Relaxed crystal structures

LaBO3 (P212121), relaxed in PBE:
{"group": "P2_12_12_1", "cell": {"a": 4.263, "b": 4.914, "c": 11.321}, "sites": [["La", "4a", 0.2425, 0.825, 0.3625], ["B", "4a", 0.6789, 0.3022, 0.4316], ["O", "4a", 0.8301, 0.2069, 0.5447], ["O", "4a", 0.7525, 0.5924, 0.4105], ["O", "4a", 0.7453, 0.1276, 0.329]]}
